Relaxed structures from a DFT study of Bi on Pt's site at the top of the slip by 1/6[11-2] on (111) in Pt (Fm-3m)

They can include metastable forms and reference structures, such as a clean host or a free molecule. Learned potentials proposed many of the starting structures, and made any amorphous part.

A guest at one site (BiPt119), relaxed in r2SCAN with the slip held:
120
Lattice="8.3613 -4.8274 0 0 9.6548 0 -0.1672 1.5126 22.8473" pbc="T T T"
Pt 5.574 -1.609 1.085
Pt 1.393 0.804 1.085
Pt 4.181 0.804 1.084
Pt 6.97 0.805 1.084
Pt 0.002 3.217 1.087
Pt 2.787 3.218 1.085
Pt 5.572 3.217 1.086
Pt 1.394 5.633 1.085
Pt 4.181 5.633 1.086
Pt 6.966 5.632 1.086
Pt 0 8.046 1.086
Pt 2.787 8.047 1.086
Pt 6.983 -0.812 3.349
Pt 6.952 4.016 3.349
Pt 2.787 6.453 3.349
Pt 4.185 -0.802 3.354
Pt 0.001 1.604 3.355
Pt 2.787 1.608 3.354
Pt 5.574 1.603 3.354
Pt 1.399 4.025 3.355
Pt 4.175 4.025 3.355
Pt 0 6.437 3.356
Pt 5.574 6.437 3.357
Pt 1.389 8.854 3.355
Pt 6.976 -2.421 5.626
Pt 2.788 0 5.622
Pt 5.596 -0.014 5.602
Pt 1.396 2.414 5.621
Pt 4.178 2.412 5.62
Pt 6.96 2.406 5.625
Pt 0.011 4.827 5.627
Pt 5.563 4.826 5.627
Pt 2.787 4.851 5.605
Pt 1.39 7.252 5.627
Pt 4.185 7.251 5.628
Pt -0.022 9.642 5.603
Pt 5.583 -1.609 7.891
Pt 1.373 0.793 7.874
Pt 4.2 0.795 7.875
Pt 6.976 0.798 7.887
Pt 0.01 3.214 7.903
Pt 2.788 3.238 7.876
Pt 5.565 3.214 7.898
Pt 1.397 5.639 7.892
Pt 4.178 5.641 7.89
Pt 6.959 5.627 7.89
Pt -0.01 8.042 7.889
Pt 2.787 8.055 7.903
Pt 4.209 -0.836 10.214
Pt 6.973 -0.803 10.201
Pt -0.064 1.598 10.209
Pt 5.634 1.61 10.2
Pt 6.966 4.02 10.197
Pt 1.379 4.063 10.217
Pt 4.21 4.071 10.203
Pt 0.01 6.428 10.201
Pt 2.792 6.442 10.202
Pt 5.569 6.446 10.202
Pt 1.354 8.804 10.208
Bi 2.774 1.604 10.263
Pt 5.38 3.107 12.547
Pt 5.433 -1.718 12.562
Pt 8.221 -1.721 12.553
Pt 1.181 0.681 12.601
Pt 4.059 0.68 12.612
Pt 6.823 0.69 12.556
Pt 8.168 3.111 12.551
Pt 2.619 3.177 12.614
Pt 6.78 5.517 12.553
Pt 1.229 5.564 12.563
Pt 4.01 5.565 12.557
Pt 2.621 7.979 12.553
Pt 8.188 -3.304 14.871
Pt 4.01 -0.917 14.881
Pt 6.791 -0.895 14.858
Pt 2.618 1.512 14.875
Pt 5.413 1.523 14.873
Pt 8.193 1.516 14.859
Pt 1.21 3.932 14.882
Pt 4.025 3.927 14.874
Pt 6.811 3.931 14.853
Pt 2.621 6.329 14.86
Pt 5.409 6.336 14.859
Pt 1.232 8.743 14.87
Pt 6.797 -2.505 17.127
Pt 2.62 -0.098 17.135
Pt 5.402 -0.095 17.133
Pt 8.186 -0.092 17.13
Pt 1.225 2.318 17.136
Pt 4.013 2.316 17.135
Pt 6.804 2.324 17.125
Pt 2.619 4.726 17.134
Pt 5.414 4.731 17.126
Pt 8.2 4.734 17.128
Pt 1.229 7.139 17.127
Pt 4.013 7.135 17.131
Pt 5.406 -1.707 19.394
Pt 8.192 -1.704 19.397
Pt 1.227 0.709 19.397
Pt 4.013 0.708 19.398
Pt 6.799 0.71 19.393
Pt 2.619 3.122 19.4
Pt 5.409 3.123 19.395
Pt 8.196 3.122 19.39
Pt 1.226 5.535 19.396
Pt 4.014 5.533 19.395
Pt 6.802 5.536 19.392
Pt 2.62 7.946 19.396
Pt 8.193 -3.315 21.664
Pt 4.014 -0.902 21.662
Pt 6.8 -0.901 21.664
Pt 2.619 1.511 21.665
Pt 5.408 1.512 21.663
Pt 8.195 1.513 21.662
Pt 1.225 3.927 21.666
Pt 4.014 3.927 21.664
Pt 6.801 3.927 21.662
Pt 2.62 6.34 21.666
Pt 5.407 6.34 21.663
Pt 1.225 8.753 21.662

A guest at one site (BiPt119), relaxed in r2SCAN with the slip held:
120
Lattice="8.3613 -4.8274 0 0 9.6548 0 -0.1672 1.5126 22.8473" pbc="T T T"
Pt 5.588 -1.616 1.072
Pt 1.393 0.803 1.083
Pt 4.181 0.8 1.078
Pt 6.968 0.805 1.078
Pt 0.005 3.22 1.079
Pt 2.783 3.219 1.08
Pt 5.561 3.211 1.072
Pt 1.394 5.646 1.073
Pt 4.18 5.632 1.079
Pt 6.967 5.627 1.079
Pt -0.004 8.049 1.078
Pt 2.791 8.049 1.078
Pt 4.204 -0.817 3.33
Pt 1.393 4.048 3.333
Pt 6.945 4.01 3.331
Pt 1.393 8.85 3.35
Pt 6.978 -0.806 3.352
Pt 0.001 1.609 3.35
Pt 2.786 1.609 3.35
Pt 5.568 1.601 3.352
Pt 4.171 4.022 3.352
Pt -0.004 6.446 3.351
Pt 2.791 6.446 3.351
Pt 5.581 6.429 3.353
Pt 6.972 -2.415 5.63
Pt 2.803 -0.011 5.602
Pt 5.578 -0.003 5.62
Pt 1.392 2.433 5.605
Pt 4.176 2.411 5.628
Pt 6.964 2.412 5.619
Pt 0 4.834 5.62
Pt 2.787 4.832 5.62
Pt 5.571 4.824 5.62
Pt 1.394 7.245 5.628
Pt 4.186 7.238 5.62
Pt -0.016 9.646 5.603
Pt 5.57 -1.606 7.901
Pt 4.22 0.805 7.907
Pt 6.968 0.805 7.897
Pt 5.577 3.219 7.897
Pt -0.023 3.255 7.911
Pt 2.807 3.252 7.909
Pt 1.394 5.627 7.901
Pt 4.18 5.631 7.898
Pt 6.928 5.635 7.908
Pt -0.018 8.009 7.907
Pt 2.807 8.007 7.908
Bi 1.397 0.807 7.987
Pt 4.154 -0.789 10.22
Pt 6.94 -0.794 10.222
Pt 5.608 1.628 10.211
Pt 1.394 3.992 10.223
Pt 4.213 4.042 10.213
Pt 6.989 4.035 10.213
Pt 0.002 6.399 10.217
Pt 2.782 6.406 10.222
Pt 5.543 6.456 10.216
Pt -0.061 1.633 10.282
Pt 2.859 1.65 10.281
Pt 1.383 8.788 10.278
Pt 5.425 -1.718 12.559
Pt 8.198 -1.679 12.587
Pt 1.229 0.709 12.571
Pt 4.013 0.687 12.584
Pt 6.795 0.717 12.559
Pt 2.601 3.131 12.586
Pt 5.387 3.109 12.554
Pt 8.186 3.128 12.566
Pt 4.017 5.525 12.56
Pt 6.8 5.525 12.567
Pt 1.226 5.558 12.561
Pt 2.645 7.94 12.583
Pt 8.194 -3.314 14.861
Pt 4.021 -0.907 14.868
Pt 6.801 -0.897 14.862
Pt 2.617 1.511 14.866
Pt 5.404 1.513 14.86
Pt 8.192 1.517 14.858
Pt 1.225 3.937 14.871
Pt 4.012 3.924 14.861
Pt 6.795 3.923 14.857
Pt 2.624 6.338 14.862
Pt 5.411 6.336 14.858
Pt 1.227 8.752 14.859
Pt 6.802 -2.51 17.124
Pt 2.618 -0.097 17.124
Pt 5.406 -0.097 17.122
Pt 8.194 -0.094 17.125
Pt 1.225 2.319 17.126
Pt 4.011 2.316 17.125
Pt 6.8 2.317 17.119
Pt 2.62 4.732 17.125
Pt 5.409 4.73 17.12
Pt 8.195 4.731 17.12
Pt 1.227 7.145 17.121
Pt 4.016 7.142 17.122
Pt 5.406 -1.706 19.387
Pt 8.193 -1.705 19.392
Pt 1.226 0.708 19.39
Pt 4.014 0.708 19.388
Pt 6.8 0.708 19.386
Pt 2.621 3.122 19.391
Pt 5.409 3.122 19.384
Pt 8.195 3.122 19.384
Pt 1.226 5.536 19.389
Pt 4.014 5.535 19.386
Pt 6.801 5.535 19.387
Pt 2.619 7.949 19.386
Pt 8.194 -3.315 21.657
Pt 4.013 -0.901 21.654
Pt 6.801 -0.901 21.657
Pt 2.62 1.512 21.658
Pt 5.408 1.513 21.654
Pt 8.194 1.513 21.654
Pt 1.226 3.925 21.658
Pt 4.013 3.926 21.657
Pt 6.801 3.927 21.653
Pt 2.62 6.34 21.655
Pt 5.406 6.341 21.655
Pt 1.226 8.754 21.656

A guest at one site (BiPt119), relaxed in r2SCAN with the slip held:
120
Lattice="8.3613 -4.8274 0 0 9.6548 0 -0.1672 1.5126 22.8473" pbc="T T T"
Pt 5.581 -1.617 1.079
Pt 1.393 0.803 1.068
Pt 4.208 0.79 1.054
Pt 6.979 0.804 1.079
Pt 0 3.218 1.068
Pt 2.788 3.218 1.068
Pt 5.567 3.21 1.079
Pt 4.169 5.632 1.079
Pt 6.941 5.618 1.054
Pt 1.394 5.66 1.055
Pt -0.005 8.056 1.078
Pt 2.791 8.056 1.078
Pt -0.024 1.595 3.316
Pt 2.812 1.595 3.315
Pt 1.394 4.051 3.318
Pt 4.189 -0.809 3.353
Pt 6.972 -0.807 3.358
Pt 5.582 1.604 3.353
Pt 4.176 4.021 3.358
Pt 6.959 4.018 3.353
Pt 0 6.446 3.353
Pt 2.787 6.446 3.353
Pt 5.566 6.431 3.354
Pt 1.393 8.855 3.357
Pt 6.929 -2.414 5.64
Pt 2.807 -0.033 5.64
Pt 5.576 0 5.64
Bi 1.393 2.413 5.649
Pt 4.219 2.414 5.64
Pt 6.968 2.413 5.641
Pt 5.573 4.827 5.64
Pt -0.018 4.861 5.642
Pt 2.806 4.862 5.642
Pt 1.394 7.242 5.641
Pt 4.181 7.242 5.641
Pt -0.021 9.62 5.64
Pt 5.565 -1.604 7.926
Pt 4.177 0.807 7.919
Pt 6.959 0.81 7.927
Pt 5.583 3.222 7.925
Pt 1.394 5.628 7.922
Pt 4.189 5.636 7.927
Pt 6.971 5.634 7.918
Pt 0 8.035 7.926
Pt 2.788 8.036 7.926
Pt 1.395 0.774 7.96
Pt -0.027 3.236 7.964
Pt 2.812 3.233 7.964
Pt 4.161 -0.804 10.225
Pt 0.004 1.612 10.228
Pt 2.786 1.612 10.231
Pt 5.565 1.621 10.226
Pt 1.395 4.022 10.233
Pt 6.986 4.025 10.222
Pt -0.008 6.42 10.227
Pt 2.793 6.422 10.228
Pt 5.585 6.449 10.223
Pt 6.931 -0.788 10.253
Pt 4.218 4.043 10.251
Pt 1.391 8.813 10.251
Pt 5.404 -1.707 12.564
Pt 8.194 -1.704 12.558
Pt 1.229 0.709 12.557
Pt 4.015 0.706 12.558
Pt 6.797 0.712 12.571
Pt 2.621 3.121 12.56
Pt 5.409 3.122 12.57
Pt 8.194 3.122 12.564
Pt 1.224 5.536 12.561
Pt 4.012 5.534 12.571
Pt 6.801 5.537 12.554
Pt 2.622 7.944 12.571
Pt 8.195 -3.315 14.85
Pt 4.016 -0.903 14.855
Pt 6.804 -0.903 14.856
Pt 2.62 1.512 14.851
Pt 5.406 1.512 14.856
Pt 8.194 1.515 14.857
Pt 1.226 3.927 14.853
Pt 4.01 3.925 14.859
Pt 6.799 3.927 14.854
Pt 2.619 6.341 14.858
Pt 5.408 6.339 14.855
Pt 1.226 8.756 14.855
Pt 6.801 -2.511 17.115
Pt 2.62 -0.096 17.113
Pt 5.407 -0.097 17.114
Pt 8.194 -0.096 17.117
Pt 1.227 2.317 17.114
Pt 4.013 2.316 17.115
Pt 6.8 2.318 17.116
Pt 2.62 4.731 17.117
Pt 5.408 4.731 17.115
Pt 8.194 4.732 17.112
Pt 1.226 7.145 17.116
Pt 4.014 7.144 17.116
Pt 5.406 -1.706 19.38
Pt 8.194 -1.706 19.379
Pt 1.226 0.71 19.38
Pt 4.012 0.708 19.378
Pt 6.801 0.707 19.381
Pt 2.62 3.122 19.38
Pt 5.408 3.122 19.38
Pt 8.194 3.122 19.379
Pt 1.226 5.535 19.379
Pt 4.013 5.534 19.381
Pt 6.802 5.535 19.378
Pt 2.62 7.949 19.379
Pt 8.189 -3.312 21.648
Pt 6.8 -0.906 21.648
Pt 2.624 1.515 21.648
Pt 5.421 1.506 21.643
Pt 8.199 1.514 21.648
Pt 1.226 3.925 21.648
Pt 4.014 3.921 21.648
Pt 2.615 6.342 21.648
Pt 5.393 6.333 21.643
Pt 1.226 8.768 21.643
Pt 4.014 -0.9 21.651
Pt 6.801 3.927 21.651

A guest at one site (BiPt119), relaxed in r2SCAN with the slip held:
120
Lattice="8.3613 -4.8274 0 0 9.6548 0 -0.1672 1.5126 22.8473" pbc="T T T"
Pt 1.367 0.79 1.039
Pt 4.207 0.79 1.038
Pt 2.787 3.248 1.04
Pt 5.581 -1.614 1.077
Pt 6.975 0.8 1.076
Pt 0.003 3.217 1.082
Pt 5.572 3.217 1.082
Pt 1.393 5.641 1.077
Pt 4.181 5.641 1.076
Pt 6.96 5.628 1.077
Pt -0.007 8.041 1.077
Pt 2.787 8.048 1.082
Pt 8.323 -3.218 3.37
Pt 4.201 -0.84 3.369
Pt 6.968 -0.804 3.369
Bi 2.787 1.608 3.362
Pt 5.613 1.609 3.369
Pt 6.968 4.023 3.368
Pt 1.374 4.059 3.37
Pt 4.2 4.058 3.37
Pt -0.001 6.437 3.369
Pt 2.787 6.437 3.37
Pt 5.575 6.436 3.369
Pt 1.373 8.815 3.37
Pt 6.961 -2.409 5.658
Pt 2.787 -0.028 5.693
Pt 5.572 0.002 5.652
Pt 1.37 2.427 5.694
Pt 4.204 2.428 5.693
Pt 6.974 2.418 5.657
Pt -0.007 4.831 5.658
Pt 2.787 4.825 5.654
Pt 5.581 4.832 5.658
Pt 1.393 7.232 5.659
Pt 4.181 7.233 5.658
Pt 0.002 9.656 5.652
Pt 5.565 -1.608 7.924
Pt 1.392 0.803 7.936
Pt 4.182 0.804 7.935
Pt 6.962 0.812 7.925
Pt 2.787 3.22 7.936
Pt 5.597 3.232 7.95
Pt 1.39 5.624 7.926
Pt 4.184 5.624 7.925
Pt 6.973 5.639 7.925
Pt 0.009 8.046 7.924
Pt 2.787 8.02 7.949
Pt -0.024 3.231 7.952
Pt 4.176 -0.806 10.226
Pt 6.955 -0.797 10.232
Pt 0 1.613 10.227
Pt 2.787 1.611 10.224
Pt 5.574 1.614 10.226
Pt 1.388 4.021 10.227
Pt 4.185 4.02 10.227
Pt 6.979 4.027 10.23
Pt 0.002 6.436 10.22
Pt 2.789 6.423 10.231
Pt 5.574 6.436 10.22
Pt 1.398 8.849 10.225
Pt 5.409 -1.706 12.553
Pt 8.196 -1.706 12.558
Pt 1.227 0.709 12.555
Pt 4.014 0.708 12.556
Pt 6.801 0.708 12.555
Pt 2.62 3.121 12.556
Pt 5.405 3.121 12.559
Pt 8.193 3.122 12.553
Pt 1.226 5.536 12.556
Pt 4.012 5.536 12.557
Pt 6.799 5.536 12.555
Pt 2.62 7.949 12.557
Pt 8.193 -3.316 14.847
Pt 4.014 -0.901 14.845
Pt 6.8 -0.901 14.847
Pt 2.62 1.512 14.848
Pt 5.408 1.512 14.848
Pt 8.194 1.513 14.845
Pt 1.226 3.926 14.848
Pt 4.014 3.926 14.849
Pt 6.801 3.926 14.847
Pt 2.62 6.34 14.848
Pt 5.407 6.34 14.845
Pt 1.226 8.754 14.845
Pt 6.8 -2.51 17.106
Pt 2.62 -0.095 17.107
Pt 5.406 -0.097 17.106
Pt 8.195 -0.097 17.108
Pt 1.226 2.318 17.108
Pt 4.014 2.317 17.108
Pt 6.801 2.317 17.106
Pt 2.62 4.731 17.107
Pt 5.406 4.73 17.108
Pt 8.195 4.731 17.106
Pt 1.226 7.144 17.106
Pt 4.014 7.144 17.106
Pt 5.406 -1.706 19.374
Pt 8.193 -1.71 19.372
Pt 1.223 0.711 19.373
Pt 4.017 0.711 19.373
Pt 6.811 0.701 19.366
Pt 2.62 3.122 19.373
Pt 5.408 3.117 19.372
Pt 8.194 3.122 19.374
Pt 1.229 5.537 19.372
Pt 4.01 5.537 19.372
Pt 6.79 5.529 19.366
Pt 2.62 7.963 19.365
Pt 8.17 -3.328 21.624
Pt 4.017 -0.893 21.647
Pt 6.806 -0.908 21.648
Pt 2.62 1.51 21.639
Pt 5.431 1.499 21.624
Pt 1.225 3.927 21.638
Pt 4.015 3.927 21.638
Pt 6.795 3.92 21.648
Pt -0.159 6.34 21.648
Pt 5.398 6.34 21.648
Pt 2.62 6.367 21.623
Pt 1.222 8.761 21.648

A guest at one site (BiPt119), relaxed in r2SCAN with the slip held:
120
Lattice="8.3613 -4.8274 0 0 9.6548 0 -0.1672 1.5126 22.8473" pbc="T T T"
Pt 5.575 -1.609 1.093
Pt 8.341 -1.574 1.095
Bi 1.394 0.805 1.091
Pt 4.221 0.804 1.092
Pt 6.968 0.805 1.093
Pt 5.573 3.219 1.093
Pt 8.341 3.183 1.093
Pt 2.807 3.253 1.095
Pt 1.394 5.632 1.094
Pt 4.18 5.632 1.094
Pt 6.928 5.632 1.093
Pt 2.807 8.01 1.093
Pt 4.178 -0.803 3.38
Pt 6.962 -0.8 3.386
Pt -0.025 1.622 3.423
Pt 2.811 1.622 3.423
Pt 5.58 1.614 3.384
Pt 1.394 4.021 3.382
Pt 4.187 4.028 3.386
Pt 6.97 4.024 3.38
Pt -0.001 6.428 3.387
Pt 2.789 6.428 3.387
Pt 5.568 6.441 3.385
Pt 1.393 8.821 3.421
Pt 6.945 -2.4 5.682
Pt 2.788 -0.001 5.668
Pt 5.569 0.008 5.655
Pt 1.394 2.415 5.669
Pt 4.203 2.427 5.681
Pt 6.976 2.414 5.656
Pt -0.004 4.819 5.658
Pt 2.791 4.819 5.658
Pt 5.58 4.835 5.656
Pt 1.394 7.214 5.681
Pt 4.173 7.242 5.657
Pt -0.001 9.653 5.668
Pt 5.561 -1.602 7.93
Pt 1.393 0.805 7.928
Pt 4.181 0.809 7.925
Pt 6.968 0.804 7.922
Pt -0.004 3.216 7.927
Pt 2.791 3.216 7.927
Pt 5.588 3.225 7.93
Pt 1.393 5.618 7.93
Pt 4.181 5.632 7.923
Pt 6.968 5.637 7.925
Pt 0.005 8.044 7.925
Pt 2.782 8.044 7.926
Pt 4.181 -0.804 10.216
Pt 6.967 -0.806 10.219
Pt -0.001 1.61 10.22
Pt 2.788 1.611 10.219
Pt 5.576 1.608 10.217
Pt 1.394 4.024 10.217
Pt 4.181 4.022 10.218
Pt 6.967 4.021 10.215
Pt 0 6.436 10.217
Pt 2.786 6.436 10.217
Pt 5.573 6.435 10.217
Pt 1.393 8.854 10.219
Pt 5.409 -1.706 12.547
Pt 8.196 -1.706 12.549
Pt 4.015 0.707 12.545
Pt 6.801 0.709 12.548
Pt 2.618 3.12 12.548
Pt 5.405 3.122 12.547
Pt 8.193 3.123 12.545
Pt 1.226 5.537 12.549
Pt 4.013 5.536 12.548
Pt 6.799 5.535 12.546
Pt 2.621 7.95 12.545
Pt 1.226 0.706 12.552
Pt 8.194 -3.315 14.839
Pt 4.014 -0.901 14.837
Pt 6.803 -0.902 14.84
Pt 2.621 1.512 14.838
Pt 5.407 1.513 14.837
Pt 8.193 1.513 14.838
Pt 1.226 3.927 14.839
Pt 4.011 3.925 14.839
Pt 6.8 3.926 14.837
Pt 2.621 6.34 14.839
Pt 5.406 6.34 14.838
Pt 1.226 8.755 14.839
Pt 6.8 -2.515 17.099
Pt 2.623 -0.094 17.099
Pt 5.419 -0.103 17.094
Pt 8.198 -0.095 17.1
Pt 1.226 2.317 17.099
Pt 4.014 2.312 17.099
Pt 6.8 2.317 17.101
Pt 2.616 4.733 17.1
Pt 5.395 4.724 17.094
Pt 8.191 4.733 17.099
Pt 4.013 7.145 17.102
Pt 1.226 7.159 17.093
Pt 4.036 0.694 19.347
Pt 6.778 5.522 19.348
Pt 1.226 5.561 19.347
Pt 5.412 -1.713 19.372
Pt 8.193 -1.704 19.362
Pt 1.226 0.707 19.363
Pt 6.808 0.707 19.372
Pt 2.621 3.124 19.362
Pt 5.402 3.114 19.372
Pt 8.191 3.129 19.371
Pt 4.006 5.535 19.372
Pt 2.623 7.957 19.371
Pt 8.168 -3.329 21.61
Pt 4.02 -0.906 21.647
Pt 2.646 1.498 21.61
Pt 5.415 1.509 21.647
Pt 8.193 1.521 21.646
Pt 6.794 3.922 21.647
Pt 1.226 3.955 21.611
Pt 2.621 6.349 21.646
Pt 5.4 6.336 21.647
Pt 6.803 -0.902 21.653
Pt 4.011 3.925 21.652
Pt 1.226 8.756 21.652
